Relaxed structures from a DFT study of Si at the coincidence interface of Mo(110) with N-terminated TiN(111)

They can include metastable forms and reference structures, such as a clean host or a free molecule. Learned potentials proposed many of the starting structures, and made any amorphous part.

A periodic cell (Mo82N52SiTi39), relaxed in r2SCAN with the first 40 atoms held:
174
Lattice="7.2762 2.5725 0 -1.819 12.8626 0 -0.2757 -3.5504 21.373" pbc="T T T"
Ti 0.015 -1.74 17.378
Ti 2.944 -1.738 17.407
Ti 1.447 0.794 17.412
Ti 4.363 0.821 17.388
Ti 2.827 3.326 17.446
Ti 5.783 3.336 17.439
Ti 4.052 11.103 17.44
Ti -0.108 3.313 17.484
Ti 4.223 5.902 17.507
Ti -0.28 8.522 17.497
Ti 1.272 5.947 17.57
Ti 2.655 8.497 17.606
Ti 5.615 8.504 17.551
N -0.018 -0.075 18.58
N 2.939 -0.001 18.638
N 1.364 2.379 18.619
N 4.292 2.438 18.578
N 1.493 -2.5 18.743
N 5.896 0.07 18.739
N 2.763 4.922 18.721
N 5.657 4.893 18.734
N -0.099 4.889 18.769
N 4.308 7.502 18.804
N 2.532 10.395 18.79
N 5.403 10.395 18.83
N 1.118 7.726 18.938
Mo 1.327 3.854 20.045
Mo 0.167 -1.526 20.117
Mo 2.932 -1.48 20.129
Mo 4.039 3.883 20.07
Mo 5.771 6.43 20.092
Mo 2.882 6.502 20.074
Mo -0.609 1.146 20.228
Mo 2.06 1.147 20.243
Mo 4.737 1.131 20.185
Mo -0.511 8.806 20.2
Mo 3.935 11.397 20.162
Mo 0.17 6.25 20.304
Mo 4.79 8.903 20.287
Mo 2.164 9.014 20.381
Mo 1.479 3.446 1.009
Mo 4.189 3.45 1.038
Mo 6.914 3.447 1.05
Mo 6.008 6.036 0.975
Mo 0.54 6.059 1.01
Mo 3.263 6.06 0.969
Mo 2.376 8.623 1.024
Mo 5.089 8.641 1.016
Mo 2.351 0.89 1.089
Mo -0.371 8.595 1.103
Mo -1.279 11.189 1.122
Mo 1.452 11.167 1.127
Mo 4.187 11.165 1.117
Mo 3.277 13.775 1.149
Mo 0.527 2.187 3.281
Mo 3.251 2.184 3.299
Mo 5.985 2.186 3.298
Mo -0.342 4.755 3.258
Mo 2.378 4.751 3.27
Mo 5.084 4.759 3.27
Mo 1.488 7.32 3.28
Mo 4.211 7.324 3.266
Mo 0.541 9.896 3.337
Mo 3.287 9.888 3.311
Mo 6.025 9.886 3.302
Mo -0.379 12.47 3.311
Mo 2.353 12.465 3.326
Mo 5.089 12.461 3.336
Mo 2.358 0.892 5.522
Mo 1.477 3.476 5.492
Mo 4.227 3.471 5.508
Mo 6.922 3.473 5.503
Mo 0.568 6.044 5.505
Mo 3.292 6.043 5.506
Mo 6.031 6.048 5.505
Mo -0.351 8.598 5.52
Mo 2.376 8.603 5.514
Mo 5.112 8.607 5.506
Mo -1.31 11.186 5.548
Mo 1.449 11.171 5.525
Mo 4.178 11.164 5.527
Mo 3.253 13.737 5.516
Mo 1.393 -0.414 7.736
Si 5.981 2.085 7.656
Mo 0.607 2.21 7.738
Mo 3.297 2.181 7.73
Mo -0.274 4.795 7.719
Mo 2.459 4.792 7.722
Mo 5.187 4.774 7.718
Mo 1.522 7.337 7.749
Mo 4.267 7.352 7.723
Mo -1.233 7.318 7.761
Mo 0.527 9.876 7.765
Mo 3.288 9.869 7.771
Mo 2.308 12.438 7.754
Mo 5.066 12.411 7.751
Mo 4.542 0.77 10.034
Mo 5.789 3.309 9.966
Mo 2.668 8.445 10.037
Mo 5.567 8.439 10.04
Mo -0.22 8.466 10.039
Mo 4.166 11.041 10.04
Mo -1.604 11.117 9.974
Mo 1.296 11.054 10.021
Mo 1.58 0.769 10.084
Mo -0.167 3.319 10.06
Mo 2.812 3.315 10.072
Mo 1.214 5.874 10.053
Mo 4.157 5.88 10.058
N 3.052 -0.053 11.285
N 0.025 -0.027 11.268
N 1.344 2.542 11.322
N 4.346 2.539 11.29
N 5.668 5.05 11.297
N -0.223 5.061 11.347
N 2.716 5.077 11.341
N 1.223 7.605 11.343
N 4.135 7.616 11.343
N -0.236 10.223 11.282
N 2.698 10.177 11.324
N 5.6 10.173 11.331
N 4.167 12.799 11.281
Ti 1.52 -0.919 12.521
Ti -0.077 1.667 12.539
Ti 2.877 1.675 12.536
Ti 5.846 1.653 12.518
Ti 2.636 11.925 12.526
Ti 1.302 4.229 12.588
Ti 4.253 4.232 12.57
Ti -0.208 6.77 12.609
Ti 2.719 6.777 12.605
Ti 5.646 6.776 12.601
Ti -1.713 9.341 12.557
Ti 1.215 9.343 12.576
Ti 4.145 9.339 12.602
N 0.061 -1.792 13.725
N 1.444 0.784 13.714
N 4.393 0.785 13.716
N 5.77 3.357 13.731
N 1.173 11.062 13.745
N -0.13 3.36 13.781
N 2.819 3.361 13.757
N 1.266 5.93 13.809
N 4.202 5.932 13.799
N -0.239 8.486 13.789
N 2.681 8.487 13.805
N 5.61 8.49 13.809
N 4.104 11.056 13.768
Ti 0 -0.076 14.971
Ti 2.945 -0.086 14.974
Ti 5.876 -0.09 14.993
Ti 1.374 2.477 14.976
Ti 4.331 2.495 14.981
Ti 2.759 5.053 15.029
Ti 5.703 5.052 15
Ti -0.292 10.2 15.016
Ti 2.648 10.197 15.043
Ti -0.179 5.052 15.068
Ti 1.235 7.629 15.092
Ti 4.161 7.631 15.09
Ti 5.584 10.206 15.065
N 1.482 -0.924 16.18
N 4.417 -0.925 16.211
N -0.07 1.632 16.208
N 2.877 1.639 16.18
N 5.82 1.645 16.172
N 4.265 4.202 16.237
N -1.743 9.357 16.247
N 1.315 4.204 16.281
N -0.212 6.77 16.337
N 2.718 6.773 16.34
N 5.657 6.769 16.304
N 4.122 9.343 16.332
N 1.199 9.35 16.296

A periodic cell (Mo82N52SiTi39), relaxed in r2SCAN with the first 40 atoms held:
174
Lattice="7.2762 2.5725 0 -1.819 12.8626 0 -0.2757 -3.5504 21.373" pbc="T T T"
Ti 0.015 -1.74 17.378
Ti 2.944 -1.738 17.407
Ti 1.447 0.794 17.412
Ti 4.363 0.821 17.388
Ti 2.827 3.326 17.446
Ti 5.783 3.336 17.439
Ti 4.052 11.103 17.44
Ti -0.108 3.313 17.484
Ti 4.223 5.902 17.507
Ti -0.28 8.522 17.497
Ti 1.272 5.947 17.57
Ti 2.655 8.497 17.606
Ti 5.615 8.504 17.551
N -0.018 -0.075 18.58
N 2.939 -0.001 18.638
N 1.364 2.379 18.619
N 4.292 2.438 18.578
N 1.493 -2.5 18.743
N 5.896 0.07 18.739
N 2.763 4.922 18.721
N 5.657 4.893 18.734
N -0.099 4.889 18.769
N 4.308 7.502 18.804
N 2.532 10.395 18.79
N 5.403 10.395 18.83
N 1.118 7.726 18.938
Mo 1.327 3.854 20.045
Mo 0.167 -1.526 20.117
Mo 2.932 -1.48 20.129
Mo 4.039 3.883 20.07
Mo 5.771 6.43 20.092
Mo 2.882 6.502 20.074
Mo -0.609 1.146 20.228
Mo 2.06 1.147 20.243
Mo 4.737 1.131 20.185
Mo -0.511 8.806 20.2
Mo 3.935 11.397 20.162
Mo 0.17 6.25 20.304
Mo 4.79 8.903 20.287
Mo 2.164 9.014 20.381
Mo 1.465 3.443 1.009
Mo 4.18 3.447 1.036
Mo 6 6.039 0.968
Mo 0.532 6.06 1.005
Mo 3.251 6.055 0.976
Mo 2.369 8.62 1.02
Mo 5.078 8.638 1.021
Mo 2.339 0.889 1.082
Mo 6.904 3.442 1.058
Mo -0.384 8.597 1.107
Mo -1.293 11.185 1.118
Mo 1.444 11.171 1.135
Mo 4.174 11.159 1.111
Mo 3.266 13.773 1.151
Mo 0.503 2.179 3.28
Mo 3.226 2.18 3.29
Mo 5.963 2.184 3.305
Mo -0.358 4.741 3.269
Mo 2.351 4.753 3.256
Mo 5.061 4.751 3.271
Mo 1.466 7.315 3.287
Mo 4.193 7.318 3.263
Mo 0.53 9.881 3.324
Mo 3.27 9.883 3.315
Mo 6.006 9.88 3.295
Mo -0.401 12.462 3.314
Mo 2.33 12.46 3.328
Mo 5.06 12.467 3.353
Mo 2.313 0.877 5.514
Mo 5.022 0.892 5.548
Mo 1.468 3.46 5.511
Mo 4.162 3.469 5.497
Mo 6.877 3.46 5.51
Mo 0.534 6.03 5.502
Mo 3.275 6.038 5.506
Mo 5.998 6.034 5.499
Mo -0.385 8.595 5.528
Mo 2.354 8.594 5.513
Mo 5.087 8.606 5.507
Mo -1.31 11.165 5.52
Mo 1.413 11.156 5.527
Mo 4.162 11.159 5.521
Mo 1.354 -0.432 7.74
Si 3.22 2.098 7.667
Mo 0.543 2.187 7.748
Mo 5.919 2.16 7.717
Mo -0.309 4.78 7.717
Mo 2.422 4.766 7.706
Mo 5.123 4.773 7.744
Mo 1.497 7.33 7.737
Mo 4.233 7.344 7.73
Mo 2.286 12.404 7.734
Mo -1.254 7.311 7.763
Mo 0.502 9.853 7.773
Mo 3.259 9.87 7.769
Mo 5.014 12.434 7.762
Mo 1.609 0.756 10.05
Mo 4.585 0.848 9.964
Mo 2.835 3.313 9.978
Mo 2.675 8.439 10.038
Mo 5.575 8.436 10.046
Mo -0.215 8.453 10.034
Mo 1.279 11.049 10.036
Mo 4.177 11.047 10.036
Mo -1.601 11.059 10.018
Mo -0.133 3.319 10.068
Mo 5.901 3.324 10.095
Mo 1.226 5.871 10.053
Mo 4.179 5.882 10.063
N 0.118 -0.044 11.283
N 3.074 -0.048 11.269
N 1.394 2.539 11.299
N 4.353 2.548 11.278
N 2.734 5.046 11.31
N -0.211 5.062 11.348
N 5.686 5.106 11.333
N 1.231 7.603 11.342
N -0.201 10.189 11.316
N 2.702 10.177 11.321
N 5.603 10.17 11.334
N 4.131 12.809 11.27
N 4.142 7.617 11.351
Ti 1.535 -0.926 12.52
Ti 2.909 1.67 12.525
Ti 5.866 1.663 12.518
Ti 2.644 11.923 12.529
Ti -0.058 1.676 12.551
Ti 1.325 4.222 12.581
Ti 4.267 4.235 12.559
Ti -0.198 6.767 12.606
Ti 2.727 6.774 12.611
Ti 5.654 6.787 12.606
Ti -1.706 9.339 12.552
Ti 1.229 9.336 12.591
Ti 4.15 9.339 12.599
N 0.067 -1.795 13.725
N 1.465 0.786 13.715
N 4.408 0.786 13.714
N 5.783 3.359 13.726
N 1.183 11.061 13.749
N -0.115 3.364 13.781
N 2.832 3.36 13.753
N 1.274 5.928 13.808
N 4.211 5.929 13.8
N -0.234 8.483 13.79
N 2.691 8.481 13.808
N 5.618 8.495 13.814
N 4.116 11.058 13.769
Ti 0.011 -0.076 14.969
Ti 2.954 -0.085 14.979
Ti 5.878 -0.091 14.995
Ti 1.387 2.479 14.98
Ti 4.34 2.496 14.975
Ti 5.715 5.048 14.996
Ti 2.766 5.05 15.027
Ti -0.284 10.202 15.014
Ti 2.653 10.201 15.04
Ti -0.168 5.053 15.067
Ti 1.241 7.626 15.098
Ti 4.167 7.631 15.09
Ti 5.591 10.202 15.066
N 1.486 -0.924 16.181
N 4.421 -0.925 16.213
N -0.063 1.632 16.207
N 2.884 1.64 16.178
N 5.826 1.647 16.172
N 4.27 4.202 16.236
N -1.74 9.358 16.245
N 1.321 4.204 16.28
N -0.21 6.771 16.338
N 2.723 6.771 16.339
N 5.661 6.769 16.305
N 1.204 9.348 16.298
N 4.124 9.343 16.334

A periodic cell (Mo82N52SiTi39), relaxed in r2SCAN with the first 40 atoms held:
174
Lattice="7.2762 2.5725 0 -1.819 12.8626 0 -0.2757 -3.5504 21.373" pbc="T T T"
Ti 0.015 -1.74 17.378
Ti 2.944 -1.738 17.407
Ti 1.447 0.794 17.412
Ti 4.363 0.821 17.388
Ti 2.827 3.326 17.446
Ti 5.783 3.336 17.439
Ti 4.052 11.103 17.44
Ti -0.108 3.313 17.484
Ti 4.223 5.902 17.507
Ti -0.28 8.522 17.497
Ti 1.272 5.947 17.57
Ti 2.655 8.497 17.606
Ti 5.615 8.504 17.551
N -0.018 -0.075 18.58
N 2.939 -0.001 18.638
N 1.364 2.379 18.619
N 4.292 2.438 18.578
N 1.493 -2.5 18.743
N 5.896 0.07 18.739
N 2.763 4.922 18.721
N 5.657 4.893 18.734
N -0.099 4.889 18.769
N 4.308 7.502 18.804
N 2.532 10.395 18.79
N 5.403 10.395 18.83
N 1.118 7.726 18.938
Mo 1.327 3.854 20.045
Mo 0.167 -1.526 20.117
Mo 2.932 -1.48 20.129
Mo 4.039 3.883 20.07
Mo 5.771 6.43 20.092
Mo 2.882 6.502 20.074
Mo -0.609 1.146 20.228
Mo 2.06 1.147 20.243
Mo 4.737 1.131 20.185
Mo -0.511 8.806 20.2
Mo 3.935 11.397 20.162
Mo 0.17 6.25 20.304
Mo 4.79 8.903 20.287
Mo 2.164 9.014 20.381
Mo 1.475 3.443 1.013
Mo 4.191 3.451 1.037
Mo 6.006 6.041 0.968
Mo 0.538 6.061 1.005
Mo 3.259 6.058 0.973
Mo 2.374 8.622 1.02
Mo 5.085 8.644 1.02
Mo 2.348 0.894 1.081
Mo 6.911 3.448 1.05
Mo -0.372 8.601 1.108
Mo -1.28 11.19 1.121
Mo 1.454 11.17 1.131
Mo 4.182 11.164 1.109
Mo 3.275 13.776 1.155
Mo 0.522 2.192 3.279
Mo 3.249 2.188 3.296
Mo 5.988 2.187 3.307
Mo -0.349 4.757 3.258
Mo 2.37 4.761 3.256
Mo 5.088 4.751 3.284
Mo 1.482 7.324 3.285
Mo 4.208 7.329 3.26
Mo 0.549 9.885 3.321
Mo 3.277 9.9 3.324
Mo 6.017 9.889 3.299
Mo -0.382 12.469 3.305
Mo 2.354 12.47 3.326
Mo 5.089 12.461 3.334
Mo 2.364 0.901 5.504
Mo 1.468 3.482 5.493
Mo 4.196 3.484 5.483
Mo 6.944 3.462 5.532
Mo 0.56 6.043 5.502
Mo 3.29 6.049 5.507
Mo 6.014 6.047 5.505
Mo -0.363 8.601 5.528
Mo 2.379 8.605 5.509
Mo 5.104 8.61 5.505
Mo -1.295 11.164 5.516
Mo 1.42 11.183 5.548
Mo 4.177 11.177 5.53
Mo 3.261 13.748 5.525
Si 1.411 -0.48 7.662
Mo 0.58 2.197 7.74
Mo 3.273 2.18 7.698
Mo 5.963 2.157 7.715
Mo -0.283 4.799 7.71
Mo 2.447 4.801 7.716
Mo 5.155 4.784 7.744
Mo 1.513 7.341 7.744
Mo 4.254 7.36 7.731
Mo -1.236 7.321 7.765
Mo 0.543 9.851 7.764
Mo 3.288 9.89 7.768
Mo 2.281 12.44 7.761
Mo 5.051 12.456 7.765
Mo 1.547 0.715 9.969
Mo 4.564 0.798 10.048
Mo 1.21 5.868 10.049
Mo 2.668 8.448 10.043
Mo 5.566 8.44 10.04
Mo -0.22 8.461 10.044
Mo 4.183 11.042 10.031
Mo -1.628 11.066 10.01
Mo 1.291 11.073 10.002
Mo -0.15 3.307 10.062
Mo 2.811 3.317 10.05
Mo 5.827 3.309 10.091
Mo 4.158 5.882 10.062
N 0.069 -0.043 11.279
N 3.021 -0.044 11.271
N 1.363 2.488 11.284
N 4.319 2.542 11.303
N -0.223 5.06 11.343
N 2.716 5.076 11.338
N 5.668 5.099 11.331
N 1.226 7.602 11.342
N 4.135 7.618 11.35
N -0.203 10.206 11.305
N 2.678 10.2 11.301
N 5.602 10.171 11.333
N 4.167 12.793 11.295
Ti 1.516 -0.928 12.518
Ti 2.876 1.665 12.513
Ti 5.838 1.661 12.521
Ti 2.638 11.926 12.54
Ti -0.073 1.675 12.554
Ti 1.311 4.22 12.581
Ti 4.25 4.238 12.572
Ti -0.205 6.769 12.612
Ti 2.718 6.78 12.61
Ti 5.645 6.785 12.601
Ti -1.709 9.344 12.55
Ti 1.223 9.339 12.587
Ti 4.142 9.346 12.594
N 0.059 -1.794 13.729
N 1.449 0.782 13.717
N 4.391 0.787 13.713
N 5.772 3.357 13.732
N 1.175 11.065 13.746
N -0.127 3.364 13.781
N 2.818 3.357 13.756
N 1.266 5.926 13.807
N 4.203 5.931 13.801
N -0.24 8.484 13.79
N 2.685 8.486 13.809
N 5.609 8.496 13.81
N 4.107 11.058 13.769
Ti 0.002 -0.076 14.975
Ti 2.945 -0.085 14.978
Ti 5.876 -0.093 14.995
Ti 1.375 2.478 14.979
Ti 4.331 2.493 14.976
Ti 2.757 5.053 15.032
Ti 5.706 5.051 15
Ti -0.284 10.201 15.016
Ti 2.647 10.198 15.042
Ti -0.177 5.05 15.067
Ti 1.235 7.63 15.096
Ti 4.161 7.632 15.087
Ti 5.585 10.203 15.068
N 1.482 -0.925 16.181
N 4.418 -0.924 16.212
N -0.068 1.631 16.208
N 2.877 1.639 16.18
N 5.82 1.645 16.173
N 4.265 4.203 16.237
N -1.741 9.358 16.246
N 1.316 4.204 16.28
N -0.212 6.77 16.336
N 2.72 6.772 16.34
N 5.657 6.77 16.305
N 1.202 9.348 16.299
N 4.121 9.344 16.333

A periodic cell (Mo82N52SiTi39), relaxed in r2SCAN with the first 40 atoms held:
174
Lattice="7.2762 2.5725 0 -1.819 12.8626 0 -0.2757 -3.5504 21.373" pbc="T T T"
Ti 0.015 -1.74 17.378
Ti 2.944 -1.738 17.407
Ti 1.447 0.794 17.412
Ti 4.363 0.821 17.388
Ti 2.827 3.326 17.446
Ti 5.783 3.336 17.439
Ti 4.052 11.103 17.44
Ti -0.108 3.313 17.484
Ti 4.223 5.902 17.507
Ti -0.28 8.522 17.497
Ti 1.272 5.947 17.57
Ti 2.655 8.497 17.606
Ti 5.615 8.504 17.551
N -0.018 -0.075 18.58
N 2.939 -0.001 18.638
N 1.364 2.379 18.619
N 4.292 2.438 18.578
N 1.493 -2.5 18.743
N 5.896 0.07 18.739
N 2.763 4.922 18.721
N 5.657 4.893 18.734
N -0.099 4.889 18.769
N 4.308 7.502 18.804
N 2.532 10.395 18.79
N 5.403 10.395 18.83
N 1.118 7.726 18.938
Mo 1.327 3.854 20.045
Mo 0.167 -1.526 20.117
Mo 2.932 -1.48 20.129
Mo 4.039 3.883 20.07
Mo 5.771 6.43 20.092
Mo 2.882 6.502 20.074
Mo -0.609 1.146 20.228
Mo 2.06 1.147 20.243
Mo 4.737 1.131 20.185
Mo -0.511 8.806 20.2
Mo 3.935 11.397 20.162
Mo 0.17 6.25 20.304
Mo 4.79 8.903 20.287
Mo 2.164 9.014 20.381
Mo 1.455 3.441 1.007
Mo 4.169 3.446 1.046
Mo 5.987 6.038 0.97
Mo 0.52 6.057 1.012
Mo 3.243 6.058 0.969
Mo 2.359 8.62 1.024
Mo 5.07 8.64 1.016
Mo 2.329 0.889 1.082
Mo 6.891 3.444 1.051
Mo -0.39 8.594 1.104
Mo -1.302 11.19 1.125
Mo 1.432 11.166 1.129
Mo 4.162 11.165 1.116
Mo 3.251 13.773 1.148
Mo 0.481 2.179 3.274
Mo 3.204 2.183 3.297
Mo 5.942 2.178 3.309
Mo -0.385 4.746 3.254
Mo 2.326 4.749 3.258
Mo 5.037 4.748 3.271
Mo 1.449 7.31 3.283
Mo 4.177 7.308 3.274
Mo 0.513 9.879 3.327
Mo 3.252 9.879 3.307
Mo 5.984 9.878 3.3
Mo -0.424 12.461 3.313
Mo 2.301 12.469 3.342
Mo 5.05 12.455 3.337
Mo 2.266 0.894 5.542
Mo 1.401 3.461 5.504
Mo 4.121 3.462 5.497
Mo 6.837 3.453 5.507
Mo 0.515 6.028 5.502
Mo 3.237 6.023 5.505
Mo 5.985 6.021 5.517
Mo -0.409 8.588 5.524
Mo 2.327 8.597 5.514
Mo 5.051 8.595 5.503
Mo -1.346 11.156 5.521
Mo 1.399 11.154 5.522
Mo 4.127 11.161 5.529
Mo 3.208 13.735 5.519
Mo 1.332 -0.459 7.711
Si 0.461 2.116 7.683
Mo 5.867 2.144 7.727
Mo 3.18 2.163 7.71
Mo -0.357 4.76 7.702
Mo 2.352 4.76 7.744
Mo 1.459 7.324 7.74
Mo 4.192 7.336 7.724
Mo 5.048 4.763 7.753
Mo -1.281 7.309 7.751
Mo 0.472 9.857 7.773
Mo 3.238 9.865 7.769
Mo 2.233 12.425 7.754
Mo 4.99 12.417 7.769
Mo 1.638 0.847 9.968
Mo 4.561 0.77 10.036
Mo -0.107 3.305 9.993
Mo -0.212 8.442 10.035
Mo 2.677 8.436 10.041
Mo 5.586 8.431 10.047
Mo 4.184 11.034 10.029
Mo -1.61 11.052 10.027
Mo 1.296 11.061 10.032
Mo 2.94 3.313 10.102
Mo 5.926 3.315 10.068
Mo 1.254 5.873 10.064
Mo 4.21 5.888 10.07
N 0.133 -0.038 11.267
N 3.021 -0.043 11.271
N 1.404 2.545 11.294
N 4.439 2.537 11.293
N -0.193 5.037 11.322
N 2.754 5.097 11.347
N 5.727 5.104 11.311
N -0.196 10.188 11.311
N 2.705 10.173 11.324
N 5.609 10.167 11.335
N 4.171 12.778 11.3
N 1.236 7.606 11.351
N 4.15 7.621 11.352
Ti 1.537 -0.919 12.511
Ti -0.027 1.674 12.541
Ti 2.927 1.68 12.529
Ti 5.874 1.655 12.524
Ti 2.656 11.919 12.524
Ti 1.336 4.231 12.578
Ti 4.282 4.247 12.568
Ti -0.194 6.765 12.614
Ti 2.735 6.784 12.615
Ti 5.675 6.782 12.595
Ti -1.692 9.335 12.565
Ti 1.232 9.337 12.589
Ti 4.158 9.338 12.6
N 0.08 -1.795 13.728
N 1.476 0.787 13.716
N 4.411 0.784 13.713
N 2.845 3.363 13.75
N 5.802 3.361 13.727
N 1.192 11.063 13.747
N -0.103 3.364 13.777
N 1.283 5.927 13.81
N 4.227 5.934 13.8
N -0.226 8.479 13.794
N 2.697 8.486 13.813
N 5.626 8.492 13.813
N 4.119 11.055 13.772
Ti 0.019 -0.077 14.975
Ti 2.957 -0.086 14.979
Ti 5.883 -0.088 14.991
Ti 1.395 2.482 14.978
Ti 4.35 2.498 14.976
Ti 2.777 5.047 15.025
Ti 5.727 5.051 15.002
Ti -0.28 10.203 15.015
Ti 2.659 10.195 15.045
Ti -0.163 5.051 15.067
Ti 1.245 7.626 15.098
Ti 4.176 7.632 15.089
Ti 5.596 10.201 15.07
N 1.491 -0.924 16.183
N 4.424 -0.925 16.212
N -0.057 1.633 16.205
N 2.889 1.642 16.178
N 5.829 1.647 16.173
N 4.276 4.204 16.237
N -1.738 9.357 16.247
N 1.324 4.205 16.28
N -0.207 6.77 16.338
N 2.726 6.771 16.34
N 5.666 6.768 16.304
N 1.206 9.348 16.3
N 4.127 9.343 16.335

A periodic cell (Mo82N52SiTi39), relaxed in r2SCAN with the first 40 atoms held:
174
Lattice="7.2762 2.5725 0 -1.819 12.8626 0 -0.2757 -3.5504 21.373" pbc="T T T"
Ti 0.015 -1.74 17.378
Ti 2.944 -1.738 17.407
Ti 1.447 0.794 17.412
Ti 4.363 0.821 17.388
Ti 2.827 3.326 17.446
Ti 5.783 3.336 17.439
Ti 4.052 11.103 17.44
Ti -0.108 3.313 17.484
Ti 4.223 5.902 17.507
Ti -0.28 8.522 17.497
Ti 1.272 5.947 17.57
Ti 2.655 8.497 17.606
Ti 5.615 8.504 17.551
N -0.018 -0.075 18.58
N 2.939 -0.001 18.638
N 1.364 2.379 18.619
N 4.292 2.438 18.578
N 1.493 -2.5 18.743
N 5.896 0.07 18.739
N 2.763 4.922 18.721
N 5.657 4.893 18.734
N -0.099 4.889 18.769
N 4.308 7.502 18.804
N 2.532 10.395 18.79
N 5.403 10.395 18.83
N 1.118 7.726 18.938
Mo 1.327 3.854 20.045
Mo 0.167 -1.526 20.117
Mo 2.932 -1.48 20.129
Mo 4.039 3.883 20.07
Mo 5.771 6.43 20.092
Mo 2.882 6.502 20.074
Mo -0.609 1.146 20.228
Mo 2.06 1.147 20.243
Mo 4.737 1.131 20.185
Mo -0.511 8.806 20.2
Mo 3.935 11.397 20.162
Mo 0.17 6.25 20.304
Mo 4.79 8.903 20.287
Mo 2.164 9.014 20.381
Mo 1.473 3.445 1.008
Mo 4.187 3.445 1.041
Mo 6.912 3.445 1.048
Mo 6.005 6.037 0.973
Mo 0.535 6.061 1.009
Mo 3.258 6.057 0.969
Mo 2.374 8.625 1.025
Mo 5.084 8.639 1.016
Mo 2.346 0.891 1.082
Mo -0.373 8.594 1.101
Mo -1.282 11.188 1.127
Mo 1.453 11.17 1.129
Mo 4.184 11.162 1.112
Mo 3.274 13.775 1.15
Mo 0.527 2.177 3.294
Mo 3.241 2.187 3.294
Mo 5.982 2.185 3.303
Mo -0.351 4.756 3.253
Mo 2.364 4.758 3.257
Mo 5.079 4.757 3.268
Mo 1.477 7.321 3.284
Mo 4.204 7.326 3.264
Mo 0.549 9.883 3.32
Mo 3.285 9.886 3.308
Mo 6.012 9.895 3.311
Mo -0.382 12.466 3.315
Mo 2.349 12.464 3.321
Mo 5.093 12.462 3.336
Mo 2.376 0.873 5.543
Mo 1.454 3.475 5.492
Mo 4.182 3.477 5.486
Mo 6.907 3.47 5.5
Mo 0.557 6.037 5.502
Mo 3.284 6.044 5.506
Mo 6.008 6.045 5.501
Mo -0.362 8.607 5.528
Mo 2.372 8.601 5.516
Mo 5.108 8.608 5.501
Mo -1.294 11.168 5.525
Mo 1.434 11.162 5.52
Mo 4.157 11.177 5.547
Mo 3.263 13.748 5.5
Mo 1.365 -0.429 7.739
Mo 5.926 2.132 7.699
Mo 0.556 2.185 7.734
Mo 3.229 2.152 7.712
Mo -0.289 4.797 7.715
Mo 2.439 4.793 7.719
Mo 5.151 4.786 7.732
Mo 1.511 7.346 7.747
Mo 4.254 7.355 7.727
Si 2.315 12.398 7.686
Mo -1.226 7.332 7.764
Mo 0.54 9.902 7.768
Mo 3.305 9.863 7.766
Mo 5.028 12.431 7.775
Mo 4.543 0.727 9.973
Mo 1.219 5.872 10.05
Mo 2.667 8.449 10.043
Mo 5.571 8.438 10.046
Mo -0.209 8.461 10.038
Mo 4.177 11.041 10.028
Mo -1.591 11.081 10.022
Mo 1.278 11.067 10.001
Mo 1.564 0.77 10.091
Mo -0.17 3.312 10.061
Mo 2.842 3.287 10.065
Mo 5.843 3.32 10.055
Mo 4.15 5.879 10.06
N 3.045 -0.06 11.272
N 0.047 -0.047 11.294
N 4.359 2.498 11.273
N 1.355 2.55 11.316
N -0.218 5.063 11.35
N 2.716 5.074 11.341
N 5.665 5.091 11.327
N 1.229 7.604 11.343
N 4.137 7.617 11.348
N -0.189 10.207 11.309
N 2.698 10.186 11.319
N 5.592 10.186 11.317
N 4.161 12.792 11.281
Ti 1.516 -0.92 12.526
Ti 5.83 1.65 12.495
Ti 2.885 1.679 12.532
Ti 2.641 11.922 12.524
Ti -0.069 1.673 12.552
Ti 1.308 4.234 12.586
Ti 4.258 4.233 12.566
Ti -0.206 6.776 12.608
Ti 2.723 6.779 12.611
Ti 5.649 6.785 12.603
Ti -1.708 9.343 12.568
Ti 1.227 9.345 12.576
Ti 4.151 9.339 12.603
N 0.062 -1.79 13.725
N 1.451 0.784 13.717
N 4.396 0.783 13.714
N 5.774 3.354 13.73
N 1.178 11.063 13.75
N -0.126 3.362 13.782
N 2.823 3.361 13.756
N 1.267 5.932 13.809
N 4.205 5.929 13.799
N -0.236 8.487 13.792
N 2.686 8.486 13.808
N 5.614 8.494 13.814
N 4.108 11.058 13.769
Ti 0.004 -0.078 14.973
Ti 2.949 -0.085 14.98
Ti 5.878 -0.09 14.994
Ti 1.378 2.478 14.979
Ti 4.334 2.493 14.978
Ti 2.761 5.049 15.03
Ti 5.705 5.054 15.004
Ti -0.284 10.196 15.023
Ti 2.654 10.198 15.044
Ti -0.176 5.052 15.067
Ti 1.237 7.628 15.095
Ti 4.163 7.634 15.091
Ti 5.586 10.204 15.065
N 1.484 -0.925 16.181
N 4.419 -0.924 16.212
N -0.069 1.632 16.208
N 2.879 1.639 16.18
N 5.82 1.645 16.173
N 4.267 4.202 16.236
N -1.741 9.358 16.248
N 1.316 4.205 16.281
N -0.212 6.772 16.337
N 2.72 6.771 16.339
N 5.659 6.769 16.305
N 1.205 9.349 16.299
N 4.124 9.343 16.335
